Relaxed structures: Zr3NbAl2C2

Biaxial strain was applied to Zr3NbAl2C2 in the (0001) plane. Positive strain is tensile. The atoms and the rest of the lattice relaxed, so that the only stress is the imposed one.

Zr3NbAl2C2 (P3m1), relaxed in PBEsol (Quantum ESPRESSO):
{"group": "P3m1", "cell": {"a": 3.229, "c": 14.357}, "sites": [["Al", "1a", 0, 0, 0.6749], ["Al", "1b", "1/3", "2/3", 0.1668], ["C", "1c", "2/3", "1/3", 0.4213], ["C", "1c", "2/3", "1/3", 0.9103], ["Nb", "1b", "1/3", "2/3", 0.8287], ["Zr", "1a", 0, 0, 0.0008], ["Zr", "1a", 0, 0, 0.3328], ["Zr", "1b", "1/3", "2/3", 0.5109]]}

Zr3NbAl2C2 (P3m1), relaxed in BEEF-vdW (VASP):
{"group": "P3m1", "cell": {"a": 3.259, "c": 14.447}, "sites": [["Al", "1a", 0, 0, 0.675], ["Al", "1b", "1/3", "2/3", 0.1668], ["C", "1c", "2/3", "1/3", 0.4211], ["C", "1c", "2/3", "1/3", 0.9104], ["Nb", "1b", "1/3", "2/3", 0.8285], ["Zr", "1a", 0, 0, 0.0013], ["Zr", "1a", 0, 0, 0.3323], ["Zr", "1b", "1/3", "2/3", 0.5112]]}

Zr3NbAl2C2 (P3m1), relaxed in WC (SIESTA):
{"group": "P3m1", "cell": {"a": 3.24, "c": 14.389}, "sites": [["Al", "1a", 0, 0, 0.6749], ["Al", "1b", "1/3", "2/3", 0.1668], ["C", "1c", "2/3", "1/3", 0.4212], ["C", "1c", "2/3", "1/3", 0.9105], ["Nb", "1b", "1/3", "2/3", 0.8288], ["Zr", "1a", 0, 0, 0.001], ["Zr", "1a", 0, 0, 0.3326], ["Zr", "1b", "1/3", "2/3", 0.5108]]}

Zr3NbAl2C2 (P3m1), -1% biaxial strain in the (0001) plane, relaxed in r2SCAN (VASP):
{"group": "P3m1", "cell": {"a": 3.225, "c": 14.524}, "sites": [["Al", "1a", 0, 0, 0.6753], ["Al", "1b", "1/3", "2/3", 0.1668], ["C", "1c", "2/3", "1/3", 0.4212], ["C", "1c", "2/3", "1/3", 0.9101], ["Nb", "1b", "1/3", "2/3", 0.8281], ["Zr", "1a", 0, 0, 0.0014], ["Zr", "1a", 0, 0, 0.3325], ["Zr", "1b", "1/3", "2/3", 0.5113]]}

Zr3NbAl2C2 (P3m1), -1% biaxial strain in the (0001) plane, relaxed in PBEsol (Quantum ESPRESSO):
{"group": "P3m1", "cell": {"a": 3.197, "c": 14.459}, "sites": [["Al", "1a", 0, 0, 0.6749], ["Al", "1b", "1/3", "2/3", 0.1669], ["C", "1c", "2/3", "1/3", 0.4214], ["C", "1c", "2/3", "1/3", 0.9102], ["Nb", "1b", "1/3", "2/3", 0.8285], ["Zr", "1a", 0, 0, 0.001], ["Zr", "1a", 0, 0, 0.3328], ["Zr", "1b", "1/3", "2/3", 0.5109]]}

Zr3NbAl2C2 (P3m1), -1% biaxial strain in the (0001) plane, relaxed in BEEF-vdW (VASP):
{"group": "P3m1", "cell": {"a": 3.227, "c": 14.549}, "sites": [["Al", "1a", 0, 0, 0.675], ["Al", "1b", "1/3", "2/3", 0.1669], ["C", "1c", "2/3", "1/3", 0.4212], ["C", "1c", "2/3", "1/3", 0.9103], ["Nb", "1b", "1/3", "2/3", 0.8283], ["Zr", "1a", 0, 0, 0.0014], ["Zr", "1a", 0, 0, 0.3324], ["Zr", "1b", "1/3", "2/3", 0.5112]]}

Zr3NbAl2C2 (P3m1), -1% biaxial strain in the (0001) plane, relaxed in WC (SIESTA):
{"group": "P3m1", "cell": {"a": 3.207, "c": 14.49}, "sites": [["Al", "1a", 0, 0, 0.6749], ["Al", "1b", "1/3", "2/3", 0.1669], ["C", "1c", "2/3", "1/3", 0.4213], ["C", "1c", "2/3", "1/3", 0.9104], ["Nb", "1b", "1/3", "2/3", 0.8286], ["Zr", "1a", 0, 0, 0.0012], ["Zr", "1a", 0, 0, 0.3326], ["Zr", "1b", "1/3", "2/3", 0.5108]]}

Zr3NbAl2C2 (P3m1), +1% biaxial strain in the (0001) plane, relaxed in r2SCAN (VASP):
{"group": "P3m1", "cell": {"a": 3.29, "c": 14.318}, "sites": [["Al", "1a", 0, 0, 0.6753], ["Al", "1b", "1/3", "2/3", 0.1665], ["C", "1c", "2/3", "1/3", 0.421], ["C", "1c", "2/3", "1/3", 0.9103], ["Nb", "1b", "1/3", "2/3", 0.8289], ["Zr", "1a", 0, 0, 0.001], ["Zr", "1a", 0, 0, 0.3324], ["Zr", "1b", "1/3", "2/3", 0.5112]]}

Zr3NbAl2C2 (P3m1), +1% biaxial strain in the (0001) plane, relaxed in PBEsol (Quantum ESPRESSO):
{"group": "P3m1", "cell": {"a": 3.261, "c": 14.248}, "sites": [["Al", "1a", 0, 0, 0.675], ["Al", "1b", "1/3", "2/3", 0.1666], ["C", "1c", "2/3", "1/3", 0.4212], ["C", "1c", "2/3", "1/3", 0.9105], ["Nb", "1b", "1/3", "2/3", 0.8292], ["Zr", "1a", 0, 0, 0.0006], ["Zr", "1a", 0, 0, 0.3328], ["Zr", "1b", "1/3", "2/3", 0.5108]]}

Zr3NbAl2C2 (P3m1), +1% biaxial strain in the (0001) plane, relaxed in BEEF-vdW (VASP):
{"group": "P3m1", "cell": {"a": 3.292, "c": 14.341}, "sites": [["Al", "1a", 0, 0, 0.675], ["Al", "1b", "1/3", "2/3", 0.1666], ["C", "1c", "2/3", "1/3", 0.421], ["C", "1c", "2/3", "1/3", 0.9105], ["Nb", "1b", "1/3", "2/3", 0.8289], ["Zr", "1a", 0, 0, 0.0011], ["Zr", "1a", 0, 0, 0.3323], ["Zr", "1b", "1/3", "2/3", 0.5111]]}

Zr3NbAl2C2 (P3m1), +1% biaxial strain in the (0001) plane, relaxed in WC (SIESTA):
{"group": "P3m1", "cell": {"a": 3.272, "c": 14.285}, "sites": [["Al", "1a", 0, 0, 0.6749], ["Al", "1b", "1/3", "2/3", 0.1666], ["C", "1c", "2/3", "1/3", 0.4211], ["C", "1c", "2/3", "1/3", 0.9106], ["Nb", "1b", "1/3", "2/3", 0.8292], ["Zr", "1a", 0, 0, 0.0007], ["Zr", "1a", 0, 0, 0.3326], ["Zr", "1b", "1/3", "2/3", 0.5107]]}

Zr3NbAl2C2 (P3m1), +2% biaxial strain in the (0001) plane, relaxed in r2SCAN (VASP):
{"group": "P3m1", "cell": {"a": 3.323, "c": 14.224}, "sites": [["Al", "1a", 0, 0, 0.6753], ["Al", "1b", "1/3", "2/3", 0.1664], ["C", "1c", "2/3", "1/3", 0.4209], ["C", "1c", "2/3", "1/3", 0.9104], ["Nb", "1b", "1/3", "2/3", 0.8293], ["Zr", "1a", 0, 0, 0.0007], ["Zr", "1a", 0, 0, 0.3324], ["Zr", "1b", "1/3", "2/3", 0.5111]]}

Zr3NbAl2C2 (P3m1), +2% biaxial strain in the (0001) plane, relaxed in PBEsol (Quantum ESPRESSO):
{"group": "P3m1", "cell": {"a": 3.294, "c": 14.145}, "sites": [["Al", "1a", 0, 0, 0.675], ["Al", "1b", "1/3", "2/3", 0.1665], ["C", "1c", "2/3", "1/3", 0.4211], ["C", "1c", "2/3", "1/3", 0.9106], ["Nb", "1b", "1/3", "2/3", 0.8297], ["Zr", "1a", 0, 0, 0.0003], ["Zr", "1a", 0, 0, 0.3328], ["Zr", "1b", "1/3", "2/3", 0.5107]]}

Zr3NbAl2C2 (P3m1), +2% biaxial strain in the (0001) plane, relaxed in BEEF-vdW (VASP):
{"group": "P3m1", "cell": {"a": 3.325, "c": 14.241}, "sites": [["Al", "1a", 0, 0, 0.675], ["Al", "1b", "1/3", "2/3", 0.1665], ["C", "1c", "2/3", "1/3", 0.4209], ["C", "1c", "2/3", "1/3", 0.9106], ["Nb", "1b", "1/3", "2/3", 0.8294], ["Zr", "1a", 0, 0, 0.0008], ["Zr", "1a", 0, 0, 0.3323], ["Zr", "1b", "1/3", "2/3", 0.511]]}

Zr3NbAl2C2 (P3m1), +2% biaxial strain in the (0001) plane, relaxed in WC (SIESTA):
{"group": "P3m1", "cell": {"a": 3.305, "c": 14.183}, "sites": [["Al", "1a", 0, 0, 0.675], ["Al", "1b", "1/3", "2/3", 0.1665], ["C", "1c", "2/3", "1/3", 0.4211], ["C", "1c", "2/3", "1/3", 0.9107], ["Nb", "1b", "1/3", "2/3", 0.8296], ["Zr", "1a", 0, 0, 0.0004], ["Zr", "1a", 0, 0, 0.3326], ["Zr", "1b", "1/3", "2/3", 0.5107]]}

Zr3NbAl2C2 (P3m1), +2% biaxial strain in the (0001) plane, other dimensions held, relaxed in r2SCAN (VASP):
{"group": "P3m1", "cell": {"a": 3.323, "c": 14.421}, "sites": [["Al", "1a", 0, 0, 0.6755], ["Al", "1b", "1/3", "2/3", 0.1664], ["C", "1c", "2/3", "1/3", 0.421], ["C", "1c", "2/3", "1/3", 0.9103], ["Nb", "1b", "1/3", "2/3", 0.8298], ["Zr", "1a", 0, 0, 0.3332], ["Zr", "1a", 0, 0, 0], ["Zr", "1b", "1/3", "2/3", 0.5104]]}

Zr3NbAl2C2 (P3m1), +2% biaxial strain in the (0001) plane, other dimensions held, relaxed in PBEsol (Quantum ESPRESSO):
{"group": "P3m1", "cell": {"a": 3.294, "c": 14.357}, "sites": [["Al", "1a", 0, 0, 0.6752], ["Al", "1b", "1/3", "2/3", 0.1665], ["C", "1c", "2/3", "1/3", 0.4212], ["C", "1c", "2/3", "1/3", 0.9104], ["Nb", "1b", "1/3", "2/3", 0.8302], ["Zr", "1a", 0, 0, 0.3336], ["Zr", "1a", 0, 0, 0.9994], ["Zr", "1b", "1/3", "2/3", 0.5099]]}

Zr3NbAl2C2 (P3m1), +2% biaxial strain in the (0001) plane, other dimensions held, relaxed in BEEF-vdW (VASP):
{"group": "P3m1", "cell": {"a": 3.325, "c": 14.447}, "sites": [["Al", "1a", 0, 0, 0.6752], ["Al", "1b", "1/3", "2/3", 0.1665], ["C", "1c", "2/3", "1/3", 0.421], ["C", "1c", "2/3", "1/3", 0.9105], ["Nb", "1b", "1/3", "2/3", 0.8299], ["Zr", "1a", 0, 0, 0], ["Zr", "1a", 0, 0, 0.3331], ["Zr", "1b", "1/3", "2/3", 0.5103]]}

Zr3NbAl2C2 (P3m1), +2% biaxial strain in the (0001) plane, other dimensions held, relaxed in WC (SIESTA):
{"group": "P3m1", "cell": {"a": 3.305, "c": 14.389}, "sites": [["Al", "1a", 0, 0, 0.6752], ["Al", "1b", "1/3", "2/3", 0.1665], ["C", "1c", "2/3", "1/3", 0.4212], ["C", "1c", "2/3", "1/3", 0.9105], ["Nb", "1b", "1/3", "2/3", 0.8301], ["Zr", "1a", 0, 0, 0.3335], ["Zr", "1a", 0, 0, 0.9996], ["Zr", "1b", "1/3", "2/3", 0.5099]]}
